Relaxed structures from a DFT study of the aqueous equilibrium [Ni(HO2)(H2O)5]⁺ ⇌ [Ni(HO2)(OH)(H2O)4] + H⁺; ligand, in any protonation state: peroxide

They can include metastable forms and fragments. Learned potentials proposed many of the starting structures.

A dissolved species (11 H, 1 Ni and 7 O atoms, charge +1, triplet), relaxed in B3LYP-D4 in a continuum of water:
19
pbc="F F F"
Ni -0.135 -0.138 0.09
O -0.096 1.804 -2.021
O -1.063 1.067 -1.203
O 1.704 0.265 -0.841
O -1.97 -0.596 1.019
O 0.839 -1.399 1.487
O 0.109 1.425 1.492
O -0.449 -1.807 -1.173
H -0.115 2.697 -1.635
H 1.357 0.973 -1.439
H 2.346 0.702 -0.259
H -2.603 -1.026 0.421
H -2.431 0.19 1.354
H 1.567 -1.919 1.11
H 0.245 -2.051 1.894
H 0.933 1.373 2.003
H 0.124 2.301 1.071
H -0.706 -1.507 -2.061
H 0.342 -2.354 -1.309

A dissolved species (9 H, 1 Ni and 6 O atoms, charge +1, triplet), relaxed in B3LYP-D4 in a continuum of water:
16
pbc="F F F"
Ni 0.024 -0.112 -0.406
O -0.341 -1.99 -0.084
O 0.754 -2.662 0.604
O -1.835 0.019 -1.315
O 0.532 1.647 -1.38
O 2.024 -0.42 0.029
O -0.433 0.808 1.378
H 0.422 -2.751 1.515
H -2.486 -0.623 -0.986
H -2.276 0.883 -1.27
H 1.323 2.094 -1.033
H -0.154 2.333 -1.423
H 1.949 -1.316 0.438
H 2.401 0.163 0.707
H -0.896 1.657 1.278
H -1.007 0.269 1.948

A dissolved species (11 H, 1 Ni and 7 O atoms, charge +1, triplet), relaxed in B3LYP-D4 in a continuum of water:
19
pbc="F F F"
Ni -0.129 0.122 0.123
O -0.01 -1.197 -2.416
O -1.005 -0.616 -1.513
O 0.79 0.957 1.84
O -2.009 0.411 1.031
O -0.281 2.094 -0.624
O 1.767 -0.189 -0.732
O -0.052 -1.785 1.034
H -0.104 -2.153 -2.266
H 1.618 0.517 2.092
H 0.23 0.914 2.632
H -2.56 1.057 0.56
H -2.544 -0.399 1.07
H 0.474 2.665 -0.407
H -0.339 2.103 -1.594
H 2.204 0.631 -1.011
H 1.433 -0.613 -1.562
H 0.835 -2.042 1.335
H -0.318 -2.478 0.408

A dissolved species (11 H, 1 Ni and 7 O atoms, charge +1, triplet), relaxed in B3LYP-D4 in a continuum of water:
19
pbc="F F F"
Ni 0.12 0.145 0.069
O -1.221 0.383 -2.451
O -0.516 1.227 -1.485
O -1.487 0.835 1.261
O 1.831 -0.503 -0.989
O -0.958 -1.518 -0.632
O 0.821 -0.985 1.719
O 1.234 1.812 0.724
H 0.811 -0.503 2.562
H -1.749 -1.718 -0.107
H -1.901 0.154 1.816
H 1.952 -1.466 -0.988
H 2.162 1.61 0.926
H -0.565 0.261 -3.159
H 0.306 -1.792 1.884
H 1.77 -0.256 -1.927
H -1.285 -1.082 -1.458
H -2.203 1.178 0.701
H 0.878 2.217 1.531

A dissolved species (9 H, 1 Ni and 6 O atoms, charge +1, triplet), relaxed in B3LYP-D4 in a continuum of water:
16
pbc="F F F"
Ni -0.156 0.1 -0.41
O -0.938 -1.651 -0.699
O 0.045 -2.725 -0.622
O 1.737 -0.698 -0.638
O 0.603 1.988 -0.807
O -2.054 0.894 -0.684
O -0.108 0.34 1.635
H 0.723 0.71 1.977
H 0.137 2.731 -0.389
H 2.365 -0.515 0.08
H -2.239 1.712 -0.194
H -0.146 -3.137 0.239
H 1.503 -1.654 -0.573
H 1.54 2.11 -0.581
H -0.238 -0.492 2.122
H -2.775 0.286 -0.453

A dissolved species (11 H, 1 Ni and 7 O atoms, charge +1, triplet), relaxed in B3LYP-D4 in a continuum of water:
19
pbc="F F F"
Ni -0.109 0.012 -0.075
O 2.053 -1.142 1.564
O 1.054 -0.111 1.756
O -1.414 -1.403 0.773
O -1.328 1.501 0.765
O 1.145 1.575 -0.722
O -1.306 0.04 -1.791
O 1.208 -1.318 -0.765
H 1.835 -1.367 0.556
H 1.588 0.7 1.854
H -0.962 -2.015 1.377
H -1.845 -1.97 0.112
H -0.847 2.268 1.116
H -1.874 1.181 1.502
H 0.71 2.232 -1.29
H 1.881 1.227 -1.253
H -0.803 -0.123 -2.606
H -1.765 0.884 -1.936
H 0.78 -2.169 -0.937

A dissolved species (9 H, 1 Ni and 6 O atoms, charge +1, triplet), relaxed in B3LYP-D4 in a continuum of water:
16
pbc="F F F"
Ni 0.024 -0.124 -0.402
O -0.351 -1.998 -0.066
O 0.743 -2.671 0.622
O -1.83 0.012 -1.318
O 0.54 1.629 -1.383
O 2.023 -0.437 0.036
O -0.43 0.798 1.381
H 0.413 -2.754 1.534
H -2.516 -0.558 -0.933
H -2.219 0.902 -1.352
H 1.3 2.104 -1.009
H -0.164 2.293 -1.475
H 1.946 -1.33 0.449
H 2.401 0.148 0.712
H -0.814 1.687 1.286
H -1.067 0.299 1.919

A dissolved species with 12 outer waters (35 H, 1 Ni and 19 O atoms, charge +1, triplet), relaxed in B3LYP-D4 in a continuum of water:
55
pbc="F F F"
Ni -0.044 -0.781 -0.218
O -1.605 -0.286 -2.611
O -0.498 0.316 -1.878
O -1.818 -0.077 0.652
O 1.75 -1.567 -1.101
O -1.176 -2.397 -0.991
O 0.391 -1.962 1.477
O 1.162 0.755 0.513
H 0.365 -1.407 2.293
H -1.756 -2.744 -0.275
H -2.071 -0.446 1.528
H 1.59 -2.496 -1.403
H 2.025 0.366 0.797
H -1.175 -0.581 -3.456
H -0.345 -2.603 1.579
H 1.94 -1.045 -1.916
H -1.718 -1.893 -1.637
H -1.913 0.901 0.735
H 0.783 1.221 1.303
O -2.075 -3.308 1.43
H -2.394 -2.668 2.106
H -2.355 -4.186 1.726
O 1.647 4.313 1.734
H 1.687 3.989 0.798
H 2.57 4.364 2.024
O 0.097 2.197 2.558
H 0.697 2.97 2.422
H -0.724 2.429 2.065
O -0.224 -1.107 -4.849
H -0.47 -0.644 -5.664
H 0.602 -0.67 -4.543
O 0.096 -0.315 3.672
H 0.161 0.627 3.385
H 0.602 -0.387 4.495
O -1.002 2.859 -1.62
H -1.495 3.185 -2.387
H -0.855 1.867 -1.769
O 3.43 -0.708 0.906
H 4.248 -0.319 0.563
H 3.029 -1.181 0.141
O 1.701 0.095 -3.276
H 0.856 0.325 -2.779
H 2.203 0.919 -3.367
O 1.635 3.183 -0.787
H 0.741 3.284 -1.18
H 1.594 2.274 -0.416
O 0.864 -4.008 -1.906
H 0.005 -3.628 -1.616
H 1.035 -4.745 -1.299
O -2.013 2.647 0.856
H -2.888 3.045 0.978
H -1.728 2.86 -0.072
O -2.434 -1.172 3.116
H -3.147 -0.79 3.649
H -1.584 -0.87 3.52

A dissolved species (10 H, 1 Ni and 7 O atoms, triplet), relaxed in B3LYP-D4 in a continuum of water:
18
pbc="F F F"
Ni 0.065 0.259 0.041
O 0.409 0.579 -1.912
O 0.26 -0.665 -2.678
O -0.699 -1.674 -0.422
O -1.898 1.109 -0.151
O 0.874 1.952 0.763
O -0.36 0.159 2.21
O 1.942 -0.74 0.325
H 1.178 -0.963 -2.796
H -1.666 -1.718 -0.368
H -0.485 -1.618 -1.386
H -2.558 0.709 0.438
H -2.243 0.975 -1.048
H 0.359 2.723 0.488
H 0.232 -0.443 2.688
H 0.132 1.019 2.141
H 2.573 -0.145 0.762
H 1.887 -1.517 0.904

A dissolved species (8 H, 1 Ni and 6 O atoms, triplet), relaxed in B3LYP-D4 in a continuum of water:
15
pbc="F F F"
Ni -0.261 -0.021 0.459
O 1.715 0.132 0.461
O 2.265 -0.186 -0.857
O -0.533 2.093 0.583
O -1.077 -0.311 2.172
O -0.278 -2.137 0.163
O -0.253 0.097 -1.652
H 2.475 -1.134 -0.789
H -1.464 2.364 0.633
H -0.17 2.573 -0.18
H -1.193 0.516 2.661
H -0.599 -2.411 -0.711
H -0.863 -2.577 0.801
H 0.727 0.025 -1.755
H -0.491 0.976 -1.988

A dissolved species (10 H, 1 Ni and 7 O atoms, triplet), relaxed in B3LYP-D4 in a continuum of water:
18
pbc="F F F"
Ni 0.06 0.143 -0.267
O -0.32 -1.834 -0.123
O -1.463 -2.097 0.761
O -1.858 0.516 0.593
O 1.982 -0.235 -1.201
O -0.811 0.139 -2.233
O 0.619 2.041 -0.575
O 0.925 0.101 1.705
H -1.042 -2.345 1.602
H -1.806 1.027 1.416
H -2.012 -0.422 0.868
H 2.631 -0.627 -0.595
H 2.15 0.729 -1.173
H -1.521 -0.52 -2.3
H -1.233 0.988 -2.442
H 0.746 2.502 0.266
H 1.257 -0.789 1.908
H 1.697 0.684 1.79

A dissolved species (10 H, 1 Ni and 7 O atoms, triplet), relaxed in B3LYP-D4 in a continuum of water:
18
pbc="F F F"
Ni -0.119 -0.287 0.015
O 1.974 -0.26 -0.53
O 2.308 1.176 -0.573
O -0.538 -1.757 -1.45
O -2.185 0.048 0.353
O -0.101 1.163 -1.555
O 0.031 -1.716 1.362
O 0.504 1.328 1.265
H 2.511 -0.6 0.207
H -0.894 -2.567 -1.051
H -1.2 -1.484 -2.105
H -2.493 -0.547 1.057
H -2.378 0.943 0.679
H 0.852 1.436 -1.379
H -0.638 1.947 -1.366
H 0.218 -1.331 2.229
H 0.809 1.014 2.13
H 1.337 1.494 0.712

A dissolved species (8 H, 1 Ni and 6 O atoms, triplet), relaxed in B3LYP-D4 in a continuum of water:
15
pbc="F F F"
Ni 0.195 -0.34 -0.174
O 1.561 -1.764 0.085
O 0.804 -1.942 -1.192
O -1.333 -1.458 0.824
O 1.586 1.002 -1.097
O 0.118 1.067 1.438
O -1.336 0.731 -1.207
H -0.941 -2.259 1.21
H -1.749 -0.996 1.57
H 2.447 0.557 -1.172
H 1.34 1.223 -2.009
H 0.155 0.651 2.315
H 0.87 1.68 1.419
H -1.533 1.591 -0.802
H -2.184 0.258 -1.209

A dissolved species (6 H, 1 Ni and 5 O atoms, triplet), relaxed in B3LYP-D4 in a continuum of water:
12
pbc="F F F"
Ni 0.488 0.139 -0.55
O 0.548 0.938 -2.338
O 1.637 1.444 -1.439
O -0.912 1.295 0.457
O -0.647 -1.617 -0.591
O 1.44 -0.574 1.173
H -1.34 1.94 -0.131
H -1.641 0.784 0.847
H -0.994 -1.918 0.265
H -1.419 -1.576 -1.18
H 0.861 -0.948 1.857
H 1.979 0.092 1.631

A dissolved species (10 H, 1 Ni and 7 O atoms, triplet), relaxed in B3LYP-D4 in a continuum of water:
18
pbc="F F F"
Ni -0.037 0.064 0.063
O 2.133 -1.435 0.869
O 1.279 -0.416 1.512
O 1.384 -0.264 -1.338
O -0.499 -2.046 0.033
O -1.616 0.298 1.496
O -1.504 0.547 -1.415
O 0.327 2.162 0.264
H 1.836 0.567 -1.54
H 2.119 -1.08 -0.073
H 0.378 -2.36 0.333
H -0.6 -2.404 -0.864
H -1.396 -0.162 2.322
H -1.738 1.226 1.752
H -2.386 0.185 -1.234
H -1.253 0.187 -2.281
H 0.389 2.616 -0.592
H 1.184 2.315 0.693

A dissolved species (10 H, 1 Ni and 7 O atoms, triplet), relaxed in B3LYP-D4 in a continuum of water:
18
pbc="F F F"
Ni 0.116 0.052 0.147
O -1.975 -0.661 -1.838
O -1.261 0.557 -1.507
O 1.43 -0.547 1.707
O -0.571 -1.82 -0.168
O -1.495 0.352 1.505
O 1.751 -0.021 -1.289
O 0.809 1.918 0.274
H -1.444 -1.32 -1.191
H -0.733 0.732 -2.309
H 1.731 0.221 2.22
H 1.004 -1.132 2.353
H 0.113 -2.364 -0.581
H -2.271 -0.187 1.28
H -1.813 1.269 1.495
H 2.527 -0.513 -0.974
H 1.903 0.913 -1.023
H 0.179 2.549 -0.101

A dissolved species (10 H, 1 Ni and 7 O atoms, triplet), relaxed in B3LYP-D4 in a continuum of water:
18
pbc="F F F"
Ni -0.033 0.063 0.067
O 2.157 -1.41 0.874
O 1.291 -0.399 1.514
O 1.386 -0.269 -1.337
O -0.488 -2.047 0.049
O -1.614 0.298 1.498
O -1.51 0.536 -1.405
O 0.332 2.159 0.263
H 1.836 0.562 -1.545
H 2.129 -1.065 -0.071
H 0.39 -2.364 0.343
H -0.598 -2.407 -0.846
H -1.411 -0.178 2.319
H -1.724 1.224 1.768
H -2.389 0.171 -1.214
H -1.268 0.176 -2.273
H 0.273 2.635 -0.581
H 1.238 2.314 0.576

A dissolved species with 12 outer waters (34 H, 1 Ni and 19 O atoms, triplet), relaxed in B3LYP-D4 in a continuum of water:
54
pbc="F F F"
Ni -0.553 -0.202 -0.231
O 2.182 -0.825 0.437
O 0.927 -0.625 1.163
O 0.918 -0.3 -1.655
O -1.022 -2.269 -0.388
O -1.965 -0.107 1.352
O -2.024 0.207 -1.717
O -0.299 1.911 -0.036
H 1.063 0.577 -2.045
H 1.858 -0.572 -0.514
H -0.173 -2.774 -0.364
H -1.382 -2.428 -1.288
H -2.01 -0.943 1.889
H -1.808 0.624 2.006
H -2.915 0.264 -1.296
H -2.059 -0.566 -2.321
H 0.237 2.242 -0.803
H 0.268 2.04 0.763
O -1.552 1.989 3.052
H -1.906 2.633 2.398
H -0.579 2.043 2.945
O 1.258 2.603 -2.127
H 2.147 2.826 -1.743
H 1.012 3.354 -2.688
O 3.673 3.048 -0.974
H 3.737 2.416 -0.212
H 3.738 3.93 -0.576
O 0.621 -2.787 2.597
H 0.802 -3.531 2.004
H 0.763 -1.964 2.028
O 3.771 1.275 1.095
H 4.654 0.949 1.326
H 3.237 0.467 0.869
O -2.037 -2.345 2.87
H -2.534 -3.049 2.427
H -1.082 -2.614 2.795
O 1.495 -3.421 -0.53
H 1.486 -3.222 -1.491
H 1.902 -2.624 -0.127
O 0.973 -2.392 -3.124
H 1.56 -2.29 -3.887
H 0.997 -1.501 -2.614
O 1.133 1.707 2.298
H 1.103 0.758 1.946
H 2.069 1.957 2.214
O -1.724 -2.212 -3.076
H -2.242 -2.812 -3.632
H -0.771 -2.358 -3.304
O -2.445 3.414 0.811
H -1.697 2.946 0.371
H -2.232 4.356 0.737
O -4.23 0.396 -0.092
H -3.528 0.179 0.568
H -4.815 -0.376 -0.105
